Relaxed structures from a DFT study of one H2O molecule in amorphous Ta2O5

They can include metastable forms, forms that only their symmetry keeps from distorting, and reference structures, such as a clean host or a free molecule. Many lattices were held, and may come from another functional. Learned potentials proposed many of the starting structures, and made any amorphous part.

A cell of the film with one added H2O (2 H, 76 O and 30 Ta atoms), relaxed in r2SCAN+rVV10:
108
Lattice="11.1904 -0.1699 0.1447 -0.1699 11.0845 -0.0022 0.1446 -0.0031 11.2043" pbc="T T T"
O 7.926 3.595 0.187
O 8.04 1.075 0.311
Ta 5.502 8.893 0.484
O 1.663 4.604 0.681
Ta 0.685 6.227 0.858
O 9.114 8.569 0.906
H 8.153 3.539 1.147
O 2.669 7.285 1.072
O 5.827 1.68 1.214
O 6.749 10.156 1.235
O 0.408 8.201 1.296
O 4.012 9.876 1.29
Ta 4.506 6.043 1.492
Ta 2.263 9.137 1.473
O 3.514 2.643 1.644
O 10.177 5.56 1.59
O 5.33 7.703 2.004
O 0.784 10.467 1.998
O 9.056 10.73 2.046
O 5.891 4.984 2.125
Ta 10.257 9.161 2.342
Ta 7.639 0.895 2.374
O 7.602 2.798 2.644
Ta 4.585 1.644 2.872
O 0.88 6.188 2.893
O 3.388 5.607 2.982
O 0.488 1.581 3.114
O 6.117 0.454 3.395
O 10.158 3.548 3.354
O 2.359 9.309 3.428
O 8.254 5.364 3.474
O 9.739 7.652 3.479
Ta 10.207 5.435 3.568
O 3.098 0.808 3.69
Ta 6.778 4.26 3.741
Ta 1.328 0.059 3.883
O 5.119 3.006 3.919
O 8.795 1.064 4.003
O 10.667 9.778 4.243
Ta 2.175 5.892 4.447
Ta 10.289 2.026 4.464
O 0.491 4.907 4.866
O 4.589 9.722 4.918
O 5.843 5.434 4.973
O 1.448 7.531 5.094
O 7.96 9.316 5.085
O 3.765 7.017 5.227
Ta 2.943 8.832 5.324
O 0.486 1.105 5.445
O 7.49 3.445 5.419
O 9.82 6.178 5.422
Ta 9.43 8.203 5.449
O 2.925 4.675 5.741
O 1.707 10.318 5.76
Ta 6.217 9.914 5.945
O 6.037 7.96 5.991
O 10.015 3.016 6.055
O 7.212 0.53 6.227
Ta 5.214 6.398 6.445
Ta 10.575 4.759 6.759
O 10.634 8.891 6.753
O 9.69 0.135 6.908
Ta 0.127 10.88 6.946
O 8.428 7.505 6.979
O 3.282 8.718 7.209
O 3.227 2.204 7.33
Ta 7.401 3.536 7.259
O 4.851 10.822 7.281
O 5.759 2.51 7.457
O 0.854 4.034 7.453
Ta 2.721 3.978 7.537
O 6.44 5.146 7.473
O 0.194 6.536 7.49
O 9.004 4.657 7.741
O 7.082 9.594 7.758
Ta 8.119 0.368 7.948
O 4.091 5.432 8.013
Ta 4.626 1.219 8.305
O 5.744 7.281 8.334
O 0.527 0.989 8.417
O 8.287 2.208 8.401
O 0.887 9.66 8.557
Ta 7.724 7.85 8.707
Ta 0.21 7.724 8.866
O 3.041 0.151 9.009
Ta 3.081 9.258 9.022
O 9.588 8.072 9.285
O 6.431 0.757 9.36
O 2.589 3.874 9.416
O 2.157 7.677 9.397
O 8.801 10.658 9.42
Ta 5.634 5.626 9.492
O 6.397 3.819 9.646
O 7.491 6.196 9.678
O 4.636 9.253 10.027
Ta 1.148 0.265 10.088
O 4.569 2.139 10.222
O 0.14 6.509 10.316
O 7.25 8.886 10.406
Ta 6.59 2.163 10.669
O 5.358 6.967 10.942
O 2.049 9.863 10.881
O 1.758 1.777 10.988
H 8.11 4.506 11.053
O 4.416 4.813 11.094
O 10.613 10.662 11.074
Ta 2.999 3.268 11.162
Ta 8.618 10.164 11.255

A cell of the film with one added H2O (2 H, 76 O and 30 Ta atoms), relaxed in r2SCAN+rVV10:
108
Lattice="11.1904 -0.1699 0.1447 -0.1699 11.0845 -0.0022 0.1446 -0.0031 11.2043" pbc="T T T"
O 7.935 1.153 0.345
Ta 5.55 8.909 0.531
O 1.65 4.721 0.586
Ta 0.685 6.345 0.905
O 9.162 8.632 0.853
O 2.68 7.358 1.073
O 4.058 9.889 1.17
O 5.642 1.482 1.291
O 0.45 8.279 1.348
O 6.805 10.166 1.309
O 10.162 5.652 1.628
Ta 4.459 6.138 1.584
Ta 2.31 9.242 1.582
O 3.461 2.691 1.66
O 9.07 10.807 2.005
O 5.228 7.817 2.111
O 0.744 10.488 2.057
O 5.853 5.153 2.324
Ta 10.242 9.216 2.328
Ta 7.565 0.865 2.425
O 7.477 2.802 2.521
O 3.043 0.231 2.915
Ta 4.434 1.589 2.882
O 0.861 6.214 2.947
O 3.307 5.565 2.975
O 0.517 1.699 3.193
O 10.07 3.569 3.362
O 6.042 0.494 3.485
O 9.687 7.735 3.453
O 2.335 8.927 3.475
O 8.182 5.367 3.634
Ta 10.097 5.477 3.55
Ta 6.749 4.113 3.698
Ta 1.34 0.157 3.896
O 5.065 3.042 3.863
O 8.762 1.073 3.975
O 10.658 9.857 4.256
Ta 10.227 2.082 4.501
Ta 2.128 5.81 4.469
O 2.922 1.803 4.686
H 2.708 2.794 4.792
O 0.309 4.951 4.878
O 4.556 9.645 4.875
O 7.867 9.293 5.041
O 7.53 3.109 5.203
O 3.853 6.858 5.21
O 9.823 6.358 5.402
O 1.489 7.356 5.38
Ta 9.448 8.316 5.414
Ta 2.955 8.69 5.359
O 0.423 1.131 5.487
O 2.657 4.249 5.457
H 3.184 1.619 5.628
O 6.08 5.088 5.587
O 1.764 10.342 5.686
Ta 6.158 9.872 5.917
O 10.005 3.029 6.103
O 7.166 0.49 6.16
O 5.932 7.956 6.198
Ta 10.415 4.861 6.707
Ta 5.177 6.328 6.7
O 10.717 8.891 6.725
O 9.678 0.068 6.945
Ta 0.153 10.888 6.934
Ta 7.143 3.612 6.953
O 8.462 7.654 7.005
O 4.781 10.882 7.178
O 3.087 2.181 7.294
O 5.594 2.509 7.273
O 8.63 4.847 7.323
O 3.296 8.718 7.256
Ta 2.541 4.016 7.474
O 0.699 4.169 7.51
O 3.547 5.65 7.495
O 11.045 6.374 7.795
O 7.05 9.68 7.792
Ta 8.076 0.476 7.868
O 8.115 2.372 8.054
O 5.99 4.834 8.094
Ta 4.555 1.236 8.24
O 0.57 1.01 8.397
O 5.898 7.127 8.524
O 0.908 9.698 8.56
Ta 7.745 8.003 8.686
Ta 0.12 7.814 8.923
O 3.088 0.133 9.049
Ta 3.049 9.207 9.088
O 6.362 0.834 9.253
O 2.745 3.912 9.34
O 9.572 8.416 9.307
O 2.068 7.648 9.392
O 8.879 -0.107 9.469
O 7.901 6.294 9.782
Ta 6.216 5.567 9.89
O 4.632 9.08 10.029
Ta 1.199 0.319 10.086
O 4.559 2.238 10.198
O 7.259 9.029 10.393
O 6.875 3.799 10.51
O 11.188 6.531 10.576
Ta 6.447 2.009 10.781
O 1.801 1.873 10.932
O 2.029 9.891 10.905
O 10.627 10.758 11.043
O 5.681 6.964 11.139
Ta 3.023 3.393 11.156
O 4.483 4.878 11.215
Ta 8.662 10.248 11.23

A cell of the film with one added H2O (2 H, 76 O and 30 Ta atoms), relaxed in r2SCAN+rVV10:
108
Lattice="11.1904 -0.1699 0.1447 -0.1699 11.0845 -0.0022 0.1446 -0.0031 11.2043" pbc="T T T"
O 7.982 1.215 0.369
Ta 5.48 8.935 0.427
O 1.61 4.726 0.482
Ta 0.605 6.32 0.78
O 9.124 8.62 0.793
O 2.669 7.374 1.009
O 3.978 9.974 1.196
O 6.704 10.224 1.204
O 5.718 1.618 1.28
O 0.396 8.266 1.259
Ta 2.251 9.204 1.437
O 10.102 5.673 1.541
Ta 4.52 6.109 1.462
O 3.374 2.599 1.569
O 5.237 7.828 1.986
O 0.706 10.504 1.996
O 8.97 10.737 2.049
O 5.89 5.124 2.219
Ta 10.181 9.176 2.281
Ta 7.519 0.92 2.402
O 7.452 2.81 2.685
O 0.865 6.176 2.796
Ta 4.435 1.675 2.858
O 3.368 5.634 2.898
O 0.464 1.628 3.134
O 10.151 3.575 3.136
O 6.007 0.492 3.444
O 9.659 7.672 3.386
O 2.335 9.382 3.384
Ta 10.162 5.453 3.486
O 8.233 5.297 3.646
O 2.982 0.892 3.811
O 4.952 3.084 3.845
Ta 6.703 4.232 3.774
Ta 1.217 0.04 3.867
O 8.75 1.108 3.967
O 10.575 9.761 4.249
Ta 10.198 2.139 4.351
Ta 2.187 5.881 4.356
O 0.44 4.899 4.749
O 4.55 9.687 4.854
O 1.446 7.543 4.978
O 7.857 9.226 4.971
O 5.873 5.401 5.143
O 3.734 6.985 5.296
Ta 2.903 8.824 5.303
O 0.184 1.096 5.448
O 9.92 6.308 5.356
Ta 9.46 8.238 5.388
O 7.195 3.283 5.469
O 2.834 4.509 5.466
H 2.949 1.733 5.698
O 1.602 10.333 5.688
O 9.731 3.293 5.821
Ta 6.213 9.881 5.835
H 1.404 1.92 5.995
O 7.25 0.486 6.14
O 5.883 8.005 6.159
O 2.314 2.041 6.371
Ta 5.202 6.338 6.574
Ta 10.692 4.843 6.675
O 10.771 8.707 6.721
O 8.426 7.554 6.922
Ta -0.043 10.816 6.945
O 9.342 10.778 7.035
Ta 7.789 3.484 7.2
O 3.21 8.856 7.201
O 4.9 10.976 7.158
Ta 2.821 3.919 7.343
O 0.857 3.978 7.286
O 4.324 2.722 7.422
O 0.257 6.524 7.476
O 3.752 5.571 7.635
O 9.064 4.834 7.681
O 7.021 9.611 7.741
O 6.365 4.754 7.849
O 8.946 2.091 7.874
Ta 7.881 0.5 7.969
O 6.634 2.157 8.285
O 0.425 1 8.354
Ta 4.697 1.164 8.416
O 5.918 7.057 8.415
Ta 7.738 7.98 8.618
O 0.842 9.73 8.561
Ta 0.138 7.806 8.777
O 3.055 0.251 8.942
Ta 2.969 9.282 9.026
O 2.603 3.714 9.234
O 9.565 8.327 9.183
O 2.049 7.706 9.371
O 8.636 10.903 9.48
O 6.202 0.382 9.633
Ta 6.212 5.529 9.736
O 7.865 6.291 9.77
O 4.536 9.095 9.98
Ta 1.068 0.363 10.05
O 4.577 2.248 10.251
O 6.88 3.82 10.439
O 11.16 6.497 10.419
O 7.229 8.94 10.381
Ta 6.48 1.993 10.726
O 1.995 9.969 10.846
O 1.705 1.867 10.917
O 5.604 6.946 11.001
Ta 2.978 3.381 11.067
O 4.425 4.847 11.119
O 10.547 10.792 11.065
Ta 8.564 10.244 11.237
